Relaxed structures: amorphous SiO2/HfO2 with an oxide layer of 75% Ge and 25% Tc

Each slab has the added oxide between SiO2 below and HfO2 above. Learned potentials melted, quenched and relaxed it. DFT then relaxed only its middle, for up to 12 steps.

A slab (Ge6Hf24O115Si24Tc2), relaxed in r2SCAN:
171
Lattice="10.5 0 0 0 10.5 0 0 0 30" pbc="T T F"
O 8.393 4.509 5.145
O 8.244 7.063 5.135
O 7.973 9.884 5.22
O 0.347 5.81 5.356
O 7.394 2.097 5.487
O 5.726 4.216 5.62
O 3.001 4.612 5.649
Si 9.213 5.822 5.671
O 9.852 1.128 5.823
Si 7.237 3.66 5.924
Si 8.248 0.815 5.996
Si 8.273 8.459 5.976
O 0.649 3.451 6.067
Si 1.443 4.853 6.16
O 4.195 2.248 6.256
Si 4.308 3.884 6.343
O 9.821 8.393 6.413
Si 0.405 1.994 6.703
O 1.873 1.411 6.954
O 1.326 9.439 7.223
Si 3.43 1.327 7.344
O 9.158 5.789 7.298
O 7.431 8.527 7.392
O 3.8 10.243 7.448
O 7.784 0.582 7.55
O 7.485 3.846 7.537
O 1.698 5.361 7.69
Si 0.031 8.687 7.816
O 4.382 4.26 7.947
O 3.086 7.684 8.011
O 10.147 2.132 8.099
Si 2.68 9.255 8.071
Si 8.338 4.94 8.395
Si 7.905 9.722 8.43
Si 1.965 6.646 8.629
O 0.535 7.417 8.686
O 3.798 1.893 8.816
O 9.495 9.501 8.76
Si 4.379 3.346 9.281
O 9.312 4.12 9.419
O 7.675 5.904 9.494
Si 9.862 2.616 9.585
O 6.803 9.522 9.617
O 2.448 9.776 9.615
O 5.84 3.363 10.01
O 2.427 6.458 10.13
O 8.768 1.612 10.261
O 3.388 4.019 10.339
O 4.9 7.552 10.436
O 0.705 2.629 10.466
Si 6.222 8.492 10.757
Si 7.703 6.136 11.11
Si 3.472 7.119 11.182
O 7.561 7.708 11.195
Si 2.659 10.022 11.214
O 6.357 1.035 11.331
Si 7.845 1.566 11.584
Si 6.167 3.775 11.564
O 3.951 0.385 11.652
O 6.429 5.364 11.686
O 1.512 0.534 11.798
O 2.811 8.491 11.808
Si 1.217 2.151 11.925
Si 3.457 4.228 11.957
O 7.558 3.102 12.055
O 5.794 9.164 12.142
O 3.559 5.851 12.21
Si 5.397 0.202 12.334
O 8.877 5.848 12.28
O 2.286 3.245 12.463
O 4.853 3.537 12.467
O 8.49 0.622 12.737
O 0.053 2.358 13.016
O 5.673 0.561 13.854
Ge 9.503 1.36 13.938
Tc 8.95 6.375 14.079
O 7.492 7.364 14.142
O 10.148 7.506 14.114
O 3.294 4.888 14.635
O 3.827 2.207 14.749
O 9.749 4.889 14.76
O 8.587 2.443 14.94
O 10.365 0.286 14.988
Ge 5.727 10.49 15.509
Tc 4.031 3.664 15.555
O 5.678 4.13 15.793
O 4.468 9.337 15.757
O 7.235 9.498 15.824
Ge 9.516 3.53 15.97
O 8.392 6.394 16.043
Ge 7.197 7.821 16.229
O 5.969 1.447 16.382
O 0.461 2.779 16.485
O 1.844 6.745 16.501
Ge 9.957 0.131 16.673
O 5.686 6.932 16.671
O 9.806 8.86 16.674
Hf 3.743 7.908 16.983
O 3.173 3.497 17.098
O 8.278 3.89 17.14
Ge 0.708 7.911 17.098
O 1.991 9.149 17.212
O 8.645 0.862 17.574
Hf 7.183 5.482 17.815
O 0.567 0.669 18.003
Hf 6.917 2.138 17.999
O 7.801 7.472 18.076
Hf 1.594 2.749 18.309
O 5.957 3.994 18.503
O 0.437 4.434 18.491
O 3.521 6.665 18.618
O 4.158 9.113 18.557
O 0.318 7.42 18.762
O 6.232 0.616 18.906
O 3.065 1.29 19.038
Hf 2.175 10.059 19.044
Hf 1.718 5.868 19.304
O 8.243 5.41 19.471
Hf 9.443 0.702 19.616
O 8.313 2.416 19.625
O 2.76 4.083 19.564
Hf 8.913 7.457 20.014
O 8.659 9.441 19.997
O 0.441 2.346 20.054
Hf 9.6 3.999 20.055
Hf 4.671 4.255 20.128
Hf 4.8 0.483 20.208
Hf 4.254 7.823 20.321
O 0.598 10.133 20.325
O 5.46 6.082 20.482
O 5.381 2.454 20.616
O 0.142 5.692 20.691
O 3.102 9.541 20.712
O 5.691 9.338 20.904
O 2.522 6.677 20.958
O 7.842 6.938 21.631
O 10.141 7.882 21.817
O 9.594 3.69 22.061
O 4.476 4.223 22.202
O 7.107 0.842 22.311
O 9.814 0.946 22.339
O 7.005 4.289 22.32
O 4.544 7.693 22.326
Hf 0.402 9.753 22.276
O 4.494 0.844 22.362
O 1.722 4.316 22.545
Hf 1.053 6.312 22.527
Hf 5.984 2.57 22.697
Hf 6.09 6.103 22.727
Hf 0.652 2.514 22.804
O 1.794 0.657 22.869
Hf 5.891 9.783 23.04
O 1.816 8.261 23.075
Hf 8.665 7.525 23.399
O 6.69 8.052 23.529
Hf 8.576 4.217 23.723
O 9.969 5.949 23.735
Hf 3.27 4.319 23.847
O 9.404 9.424 23.838
Hf 8.444 0.903 23.876
Hf 3.37 1.039 24.008
Hf 3.51 7.666 23.984
O 4.617 2.64 24.238
O 7.338 2.656 24.206
O 4.695 5.931 24.247
O 7.539 5.891 24.225
O 2.241 6.074 24.288
O 2.139 2.649 24.41
O 9.813 2.573 24.357
O 4.071 9.621 24.433
O 6.828 10.46 24.615

A slab (Ge6Hf24O115Si24Tc2), relaxed in r2SCAN:
171
Lattice="10.5 0 0 0 10.5 0 0 0 30" pbc="T T F"
O 4.413 2.258 5.238
O 3.94 5.146 5.288
O 2.058 3.404 5.427
O 4.41 7.723 5.542
O 5.436 10.142 5.629
O 2.868 0.084 5.699
O 1.858 6.798 5.697
O 9.622 7.086 5.746
Si 3.628 3.621 5.772
O 0.536 1.276 5.935
O 7.02 7.79 5.904
Si 4.308 0.776 5.987
Si 3.434 6.524 6.024
O 0.703 9.109 6.116
Si 5.616 8.594 6.193
O 10.113 3.799 6.268
Si 0.883 2.815 6.356
O 7.891 5.193 6.377
Si 0.564 7.515 6.374
Si 1.424 10.497 6.435
Si 8.194 6.815 6.497
Si 8.693 3.921 7.041
O 8.135 2.381 7.089
O 3.928 3.719 7.361
O 4.317 1.161 7.578
O 3.536 6.479 7.634
O 5.439 8.671 7.81
O 1.507 2.741 7.872
O 0.491 7.145 7.97
O 1.609 0.13 8.057
O 6.822 0.281 8.106
O 8.406 7.182 8.078
Si 4.563 2.6 8.315
Si 7.302 1.797 8.373
O 6.127 2.892 8.413
O 8.848 4.271 8.601
Si 1.221 1.483 8.859
Si 9.74 7.282 9.017
Si 6.03 9.64 8.96
O 10.134 1.546 9.058
Si 3.655 6.54 9.217
O 5.239 6.571 9.677
O 9.853 8.734 9.732
O 4.097 2.642 9.832
O 7.821 1.714 9.918
O 3.05 5.211 9.937
O 2.769 7.756 9.881
O 4.825 10.136 9.946
O 7.089 8.927 9.958
Si 8.833 4.685 10.151
O 9.698 6.092 10.158
O 1.857 1.589 10.343
Si 9.342 1.793 10.441
O 7.315 5.019 10.634
O 9.483 3.374 10.95
Si 6.047 5.976 10.973
Si 3.179 2.212 11.065
Si 9.982 9.344 11.237
O 9.833 0.496 11.337
Si 3.283 5.096 11.547
Si 2.38 7.966 11.461
Si 7.111 8.713 11.571
Si 4.576 10.119 11.571
O 0.922 8.703 11.742
O 4.898 5.202 11.832
O 3.891 1.052 11.945
O 2.826 3.565 11.933
O 6.606 7.204 11.877
O 3.534 8.954 12.027
O 8.659 8.847 12.073
O 2.512 6.447 12.15
O 6.05 9.782 12.211
O 5.877 2.845 13.293
Ge 5.134 3.904 14.34
O 3.784 5.043 14.335
O 8.262 5.615 14.479
O 10.345 1.065 14.566
O 4.667 10.435 14.927
O 1.974 10.198 15.25
O 1.251 5.565 15.386
O 3.251 7.775 15.442
Ge 2.925 6.096 15.46
O 6.158 4.843 15.609
Ge 5.579 1.151 15.727
O 7.335 1.373 15.727
Tc 0.897 0.907 15.839
O 4.711 2.784 15.834
O 7.276 7.609 15.912
Tc 7.713 6.01 16.005
O 1.462 2.571 16.095
O 9.223 3.268 16.27
Hf 3.687 9.492 16.516
Hf 0.371 4.337 16.611
O 9.3 5.914 16.901
Ge 7.993 2.352 17.038
O 3.363 5.423 17.097
O 10.383 0.342 17.159
O 5.364 0.27 17.291
Hf 5.059 4.241 17.42
O 2.633 0.421 17.538
O 6.565 5.653 17.716
O 6.518 2.835 17.858
O 3.761 8.19 18.097
O 0.801 4.653 18.487
O 8.496 1.662 18.625
O 4.315 2.901 18.837
O 8.56 4.386 18.832
O 0.985 7.234 18.883
O 1.274 2.133 18.952
Hf 2.999 6.665 18.979
Hf 5.893 0.99 19.143
O 8.075 7.075 19.109
Hf 10.226 0.779 19.257
Ge 2.753 1.015 19.27
O 4.772 5.556 19.289
Hf 9.801 5.923 19.29
Ge 6.551 6.099 19.524
O 4.242 0.295 19.806
O 6.989 10.02 19.781
O 9.7 9.521 19.916
O 1.542 10.334 19.938
Hf 8.191 3.294 20.388
Hf 1.195 3.562 20.45
O 2.724 4.808 20.454
Hf 1.019 8.484 20.506
Hf 7.986 8.571 20.511
Hf 4.51 3.83 20.586
O 6.593 4.637 20.566
O 6.372 2.172 20.808
O 9.964 4.605 20.83
O 2.735 7.478 20.825
O 9.861 1.976 20.864
O 2.85 2.222 20.904
O 6.367 7.289 20.87
O 9.855 7.274 20.972
O 1.095 3.274 22.578
O 4.596 3.271 22.576
O 8.097 3.271 22.576
O 1.095 8.524 22.586
O 4.595 8.522 22.581
O 8.1 8.521 22.584
O 1.098 0.747 22.775
O 4.598 0.746 22.773
O 8.102 0.745 22.776
O 1.098 5.998 22.778
O 4.596 5.998 22.777
O 8.099 5.996 22.776
Hf 2.848 1.861 23.061
Hf 6.351 1.859 23.06
Hf 9.849 1.861 23.063
Hf 2.847 7.112 23.069
Hf 6.349 7.11 23.067
Hf 9.848 7.112 23.07
Hf 1.097 4.524 24.164
Hf 4.597 4.522 24.162
Hf 8.098 4.522 24.162
Hf 1.098 9.777 24.168
Hf 4.599 9.775 24.165
Hf 8.1 9.774 24.167
O 2.85 3.23 24.532
O 6.348 3.23 24.53
O 9.845 3.229 24.535
O 2.853 8.481 24.541
O 6.346 8.482 24.535
O 9.846 8.479 24.544
O 2.847 0.423 24.588
O 6.35 0.423 24.587
O 9.85 0.421 24.591
O 2.847 5.67 24.592
O 6.348 5.67 24.59
O 9.848 5.67 24.592

A slab (Ge6Hf24O115Si24Tc2), relaxed in r2SCAN:
171
Lattice="10.5 0 0 0 10.5 0 0 0 30" pbc="T T F"
O 0.461 9.756 5.182
O 0.655 1.933 5.287
O 9.621 7.134 5.377
O 3.019 0.403 5.615
O 9.746 4.379 5.681
Si 1.363 0.512 5.791
Si 9.87 8.713 5.875
O 8.379 9.39 5.865
Si 10.28 2.947 6.272
Si 9.252 5.818 6.325
O 5.738 10.232 6.294
O 7.651 5.815 6.73
O 3.642 8.702 6.733
Si 4.124 10.233 6.672
O 8.962 2.128 6.81
O 4.944 6.432 6.808
Si 7.14 9.61 6.922
O 2.16 6.698 7.271
O 0.056 8.493 7.328
O 1.25 0.537 7.408
Si 3.674 7.267 7.443
Si 6.43 6.566 7.523
O 0.745 3.134 7.588
O 6.796 8.162 7.586
O 10.139 5.967 7.681
Si 0.728 7.141 7.924
O 7.773 0.113 8.036
O 4.055 0.388 8.165
Si 8.644 1.46 8.262
Si 0.999 1.764 8.444
O 6.143 5.999 9.044
O 3.961 7.389 9.039
O 10.06 1.342 9.067
O 2.248 1.851 9.419
O 7.811 2.346 9.379
O 0.883 7.438 9.512
Si 3.639 1.029 9.593
O 8.871 8.331 9.75
Si 5.242 7.002 9.95
O 4.742 2.114 10.029
O 6.135 8.36 10.216
Si 10.354 8.229 10.473
Si 7.615 8.09 10.75
O 0.284 9.763 10.707
O 3.477 10.495 10.833
Si 7.746 2.592 10.992
Si 4.877 3.062 11.335
O 6.439 3.517 11.304
O 5.035 6.252 11.333
O 7.872 6.558 11.343
O 3.624 4.1 11.352
O 9.092 3.332 11.589
O 0.786 1.811 11.699
O 7.619 1.142 11.791
O 1.051 4.438 11.837
O 10.266 7.463 11.932
O 3.951 8.336 12.143
Ge 0.454 0.166 12.177
Si 0.074 3.182 12.206
O 8.021 8.753 12.219
Si 3.364 9.794 12.297
Si 2.556 4.677 12.428
Si 8.76 7.257 12.543
O 4.656 2.288 12.719
Si 4.411 6.896 12.686
O 2.97 6.161 12.871
O 1.848 9.9 12.858
O 9.738 0.227 13.432
Ge 8.051 0.714 13.451
O 4.237 10.357 13.549
O 0.121 3.053 13.851
O 2.596 3.939 13.888
O 5.471 6.838 13.886
O 8.571 6.624 13.972
Ge 3.993 1.474 14.088
O 7.716 2.205 14.337
O 7.253 10.058 14.513
O 2.352 1.619 14.739
Si 1.521 3.023 14.666
O 6.245 4.356 14.75
Hf 7.007 6.224 15.104
Si 6.471 2.832 15.173
O 5.185 1.835 15.27
O 4.444 7.936 16.085
O 1.204 3.594 16.154
Ge 7.475 9.605 16.184
O 7.236 7.912 16.266
O 8.388 5.232 16.394
O 2.762 5.989 16.543
O 3.858 3.521 16.67
O 6.784 2.824 16.799
O 2.892 9.856 16.932
O 5.743 10.11 16.997
O 5.627 5.76 17.115
O 8.681 10.45 17.086
Tc 3.978 5.077 17.23
Tc 4.331 9.065 17.299
Ge 7.994 3.894 17.377
O 9.362 2.741 17.674
Ge 0.434 3.543 17.671
O 0.226 4.928 18.689
O 4.523 7.809 18.734
O 1.274 2.647 18.91
O 7.628 4.728 18.934
Hf 8.98 0.641 18.992
O 3.908 5.078 18.996
O 0.215 7.701 19.119
O 4.03 10.187 19.133
O 0.52 0.082 19.16
O 7.226 10.055 19.162
O 7.42 2.041 19.284
O 4.082 2.211 19.319
O 7.579 7.302 19.252
Hf 5.928 6.178 19.371
Hf 2.337 0.929 19.535
Hf 9.386 6.326 19.491
Hf 5.72 0.882 19.707
Hf 0.514 8.89 20.643
Hf 7.671 3.444 20.719
Hf 0.607 3.661 20.738
O 5.796 4.67 20.68
Hf 3.905 8.693 20.735
Hf 7.463 8.79 20.726
O 9.165 9.923 20.691
Hf 3.957 3.629 20.761
O 2.27 4.65 20.94
O 9.344 4.78 20.888
O 2.294 9.998 20.931
O 9.378 2.219 20.994
O 5.681 7.339 21.053
O 5.684 9.924 21.106
O 2.228 2.123 21.182
O 5.822 2.195 21.24
O 9.264 7.441 21.212
O 2.324 7.536 21.154
O 0.531 3.31 22.825
O 4.028 3.311 22.822
O 7.53 3.312 22.823
O 0.534 8.563 22.819
O 4.031 8.561 22.82
O 7.534 8.563 22.819
O 0.53 0.783 23.019
O 4.03 0.784 23.015
O 7.533 0.786 23.017
O 0.528 6.034 23.019
O 4.031 6.035 23.018
O 7.529 6.034 23.017
Hf 2.28 1.898 23.307
Hf 5.781 1.899 23.304
Hf 9.282 1.899 23.308
Hf 2.28 7.148 23.303
Hf 5.78 7.15 23.304
Hf 9.278 7.148 23.305
Hf 0.529 4.562 24.409
Hf 4.03 4.562 24.407
Hf 7.528 4.562 24.407
Hf 0.53 9.81 24.406
Hf 4.03 9.812 24.405
Hf 7.531 9.813 24.405
O 2.281 0.458 24.832
O 5.78 0.458 24.829
O 9.28 0.459 24.834
O 2.28 3.266 24.78
O 5.78 3.266 24.777
O 9.281 3.267 24.78
O 2.28 5.708 24.83
O 5.78 5.708 24.832
O 9.276 5.708 24.833
O 2.28 8.517 24.774
O 5.783 8.518 24.775
O 9.281 8.517 24.776

A slab (Ge6Hf24O115Si24Tc2), relaxed in r2SCAN:
171
Lattice="10.5 0 0 0 10.5 0 0 0 30" pbc="T T F"
O 3.448 8.718 5.285
O 0.634 7.739 5.44
O 6.03 9.548 5.415
O 8.596 8.468 5.773
O 4.009 0.845 5.881
O 7.993 0.663 6.046
Si 2.166 7.961 6.011
Si 4.506 9.771 5.996
O 9.42 3.087 6.165
O 2.666 6.396 6.237
Si 7.485 9.611 6.188
O 3.148 3.468 6.349
O 9.349 5.873 6.256
Si 9.773 7.464 6.329
O 10.472 0.589 6.431
Si 9.185 1.55 6.724
Si 3.411 1.947 6.944
Si 2.521 4.906 6.945
Si 9.834 4.478 6.97
O 0.948 4.583 7.119
O 1.863 9.152 7.125
Si 1.078 0.036 7.487
O 2.069 1.305 7.602
O 4.611 9.432 7.594
O 7.209 9.273 7.75
O 10.144 7.732 7.906
O 4.399 2.02 8.241
O 8.902 1.745 8.325
O 3.348 5.159 8.302
O 9.188 4.302 8.459
Si 5.838 8.989 8.548
O 0.243 10.16 8.826
O 5.655 7.423 8.937
Si 10.048 8.73 9.236
Si 9.255 2.952 9.378
O 6.975 5.321 9.677
Si 4.383 2.17 9.868
Si 3.18 5.578 9.858
O 8.538 8.819 9.931
O 5.462 9.623 9.935
O 2.335 6.933 9.956
O 0.203 2.818 10.114
O 5.286 3.494 10.097
Si 5.984 6.488 10.15
O 2.818 2.036 10.269
O 8.007 3.014 10.423
O 0.326 8.233 10.527
Si 6.736 3.992 10.596
O 2.307 4.455 10.577
O 4.563 5.94 10.665
Si 1.656 3.01 10.863
O 5.159 1.291 10.991
Si 1.486 7.414 11.246
O 6.904 7.225 11.433
Si 5.509 10.289 11.387
Si 7.979 8.735 11.462
O 7.016 9.961 11.829
O 6.615 4.632 12.097
O 0.917 6.175 12.109
O 2.377 8.349 12.176
O 1.523 2.816 12.449
O 4.533 9.691 12.493
O 8.962 8.461 12.641
O 8.821 5.782 12.748
Si 7.257 5.995 12.706
O 2.135 0.262 13.104
Si 3.061 9.442 13.12
O 8.906 0.543 13.47
Ge 10.361 6.215 13.502
Ge 2.29 1.904 13.731
O 4.037 2.087 13.907
O 6.521 6.527 14.005
O 0.149 7.649 14.378
Hf 9.547 9.364 14.438
O 8.69 3.079 14.456
O 2.83 4.572 14.511
Si 8.294 1.518 14.593
O 0.072 4.853 14.581
O 3.227 8.875 14.632
O 6.656 1.491 14.659
Ge 5.257 2.43 15.123
O 1.352 2.116 15.151
O 5.651 4.113 15.266
Si 9.398 4.144 15.441
O 8.104 8.663 15.526
O 0.722 9.856 15.589
Hf 6.457 5.787 15.835
O 9.062 0.871 15.908
O 8.31 5.245 15.93
Tc 2.882 5.223 16.052
Ge 2.32 9.293 16.073
O 1.543 6.177 16.299
O 4.294 6.288 16.255
O 5.662 10.006 16.393
Hf 0.422 1.258 16.691
O 4.622 2.186 16.742
O 9.913 3.382 16.792
Ge 7.026 9.03 16.807
O 2.707 0.325 16.859
O 6.347 7.395 17.175
O 2.922 8.251 17.332
O 3.007 4.113 17.395
Hf 4.526 0.377 17.782
O 10.11 7.791 17.84
O 0.063 10.221 18.049
Hf 4.458 7.372 18.221
O 7.682 9.493 18.346
O 5.689 5.053 18.361
O 0.92 2.307 18.463
O 6.04 1.839 18.652
Hf 4.598 3.298 18.727
O 0.528 5.389 18.731
O 8.576 5.576 18.759
O 8.926 1.762 18.932
Hf 9.804 3.634 18.885
O 5.019 9.147 18.914
O 3.547 1.445 19.247
Tc 9.82 6.888 19.19
Ge 9.719 0.226 19.433
O 3.35 6.471 19.541
O 3.076 3.751 20.077
Hf 6.85 5.254 20.055
O 8.603 7.709 20.123
Hf 6.767 9.075 20.125
Hf 7.242 1.818 20.22
Hf 1.897 1.999 20.172
O 8.211 3.7 20.239
Hf 1.939 5.38 20.221
O 6.016 7.122 20.427
O 0.561 7.086 20.53
O 8.37 10.47 20.546
O 0.538 0.467 20.61
O 0.52 3.645 20.63
O 5.71 3.627 20.574
O 5.873 0.262 20.737
O 1.723 1.947 22.296
O 6.973 1.937 22.297
O 1.726 5.435 22.29
O 6.975 5.439 22.293
O 1.725 8.938 22.295
O 6.976 8.933 22.296
O 4.448 1.936 22.489
O 9.696 1.941 22.487
O 4.45 5.436 22.486
O 9.699 5.439 22.483
O 4.449 8.935 22.487
O 9.701 8.942 22.489
Hf 0.314 0.192 22.779
Hf 5.564 0.186 22.78
Hf 0.316 3.69 22.777
Hf 5.565 3.688 22.779
Hf 0.317 7.188 22.774
Hf 5.568 7.186 22.779
Hf 2.979 1.938 23.878
Hf 8.23 1.938 23.88
Hf 2.981 5.436 23.875
Hf 8.233 5.437 23.877
Hf 2.981 8.935 23.877
Hf 8.231 8.936 23.878
O 1.687 0.194 24.249
O 6.936 0.187 24.249
O 6.939 3.69 24.249
O 1.689 7.187 24.246
O 4.127 0.184 24.302
O 9.377 0.189 24.305
O 1.688 3.694 24.252
O 4.13 3.686 24.303
O 9.38 3.688 24.302
O 4.13 7.186 24.303
O 6.94 7.188 24.253
O 9.381 7.187 24.299

A slab (Ge6Hf24O115Si24Tc2), relaxed in r2SCAN:
171
Lattice="10.5 0 0 0 10.5 0 0 0 30" pbc="T T F"
O 0.962 0.732 5.417
O 6.463 9.793 5.363
O 8.982 10.395 5.424
O 3.79 0.089 5.645
O 8.366 7.775 5.601
O 9.45 2.54 5.665
O 7.145 3.904 5.744
Si 7.912 9.303 5.942
Si 9.97 1.032 6.024
O 9.337 5.275 5.974
O 4.889 5.607 6.047
O 4.597 8.189 6.091
Si 5.062 9.721 6.201
Si 2.286 0.317 6.281
O 4.737 3.018 6.287
Si 8.681 3.822 6.312
Si 5.747 4.28 6.479
Si 9.066 6.73 6.656
Si 4.341 6.861 6.952
O 0.046 7.358 6.986
O 1.889 9.407 6.992
O 2.49 1.681 7.154
O 2.732 6.909 7.297
Si 3.699 2.698 7.477
Si 1.471 7.931 7.55
O 9.979 0.842 7.64
O 7.829 9.237 7.576
O 5.452 10.163 7.74
O 8.748 3.639 7.932
O 8.011 6.479 7.915
O 3.157 4.156 8.017
O 6.177 4.528 8.03
O 5.326 6.929 8.262
Si 6.609 5.971 8.636
Si 6.807 9.943 8.63
O 4.516 2.015 8.696
O 0.675 4.201 8.656
O 7.717 0.708 9.137
Si 9.361 0.788 9.146
O 1.181 8.22 9.073
Si 9.734 3.679 9.194
Si 2.174 4.416 9.313
O 9.813 2.186 9.838
O 6.47 9.027 9.904
O 9.973 10.02 9.983
O 9.214 4.772 10.225
O 6.725 5.743 10.187
O 2.183 5.81 10.212
Si 0.084 8.54 10.195
Si 4.031 2.226 10.279
O 2.797 3.3 10.335
O 9.424 7.403 10.298
O 3.413 0.953 11.072
O 5.335 2.619 11.182
Si 9.375 6.031 11.199
Si 1.597 6.596 11.547
O 1.047 8.156 11.452
Si 6.251 8.857 11.495
O 7.923 3.12 11.818
Si 6.608 6.035 11.764
O 5.72 7.371 11.838
O 0.265 5.789 12.003
O 5.186 9.89 12.038
O 8.151 6.149 12.245
Si 6.337 3.224 12.279
O 7.638 9.092 12.266
Si 3.861 0.204 12.444
O 5.916 4.772 12.488
O 2.649 6.758 12.765
O 2.679 9.679 12.849
O 8.901 0.697 13.038
Ge 8.449 2.331 13.303
Si 8.149 9.853 13.587
O 4.267 1.082 13.731
O 6.652 2.445 13.745
Ge 2.659 8.205 13.749
O 9.766 3.061 14.198
O 9.301 8.905 14.222
O 6.378 6.946 14.394
O 4.149 5.186 14.462
O 7.013 10.302 14.636
O 3.991 8.053 14.853
O 0.514 0.601 15.014
O 1.459 8.382 15.066
Hf 5.39 0.697 15.336
Tc 5.396 5.922 15.307
Ge 0.053 9.428 15.294
Ge 0.169 2.253 15.491
O 6.424 4.712 15.842
O 1.878 2.646 15.97
O 3.263 0.045 16.1
O 5.512 2.17 16.583
Hf 3.613 8.558 16.764
O 5.4 9.567 16.844
O 9.847 2.638 16.941
O 4.699 6.634 16.906
O 10.046 9.362 16.921
Ge 2.499 1.342 16.958
O 0.498 6.331 17.2
O 2.099 8.6 18.142
O 1.251 0.92 18.204
O 3.58 1.652 18.331
O 6.989 7.815 18.372
Hf 5.42 2.703 18.507
O 6.574 4.496 18.494
O 9.29 4.698 18.54
O 4.094 4.416 18.63
Ge 5.998 9.345 18.556
O 6.266 0.656 18.706
O 1.176 4.349 18.764
Tc 0.075 5.986 18.77
O 4.522 8.205 18.802
Hf 0.057 9.7 18.793
O 9.286 0.853 18.863
Hf 10.438 2.624 18.863
Hf 5.359 6.112 18.887
O 9.81 7.703 18.905
O 1.447 6.425 19.909
Hf 2.71 0.963 20.147
O 6.796 2.616 20.117
Hf 2.751 4.309 20.102
Hf 7.851 4.411 20.12
Hf 8.085 7.795 20.134
Hf 2.85 8.208 20.059
Hf 7.764 0.791 20.155
O 1.479 2.537 20.305
O 6.76 9.427 20.26
O 1.466 9.766 20.301
O 6.744 6.179 20.395
O 9.275 2.846 20.529
O 3.938 6.211 20.471
O 4.039 2.67 20.58
O 9.312 6.04 20.593
O 9.251 9.567 20.558
O 3.969 9.836 20.612
O 2.854 0.938 22.24
O 8.107 0.944 22.226
O 2.855 4.427 22.247
O 8.107 4.44 22.226
O 2.857 7.926 22.239
O 8.11 7.938 22.223
O 0.132 0.94 22.435
O 5.378 0.94 22.423
O 0.133 4.438 22.438
O 5.38 4.438 22.429
O 0.136 7.94 22.43
O 5.381 7.936 22.419
Hf 4.26 2.688 22.725
Hf 9.517 2.69 22.717
Hf 4.263 6.186 22.724
Hf 9.518 6.19 22.713
Hf 4.264 9.686 22.717
Hf 9.519 9.69 22.715
Hf 1.6 0.936 23.826
Hf 6.848 0.94 23.808
Hf 1.598 4.435 23.831
Hf 6.852 4.44 23.811
Hf 1.6 7.935 23.824
Hf 6.851 7.939 23.805
O 2.891 2.68 24.204
O 5.699 2.689 24.245
O 8.139 2.693 24.183
O 2.89 6.184 24.199
O 5.7 6.193 24.245
O 8.139 6.194 24.177
O 2.891 9.681 24.187
O 5.7 9.69 24.238
O 8.139 9.69 24.175
O 0.448 2.687 24.255
O 0.447 6.19 24.251
O 0.449 9.687 24.252
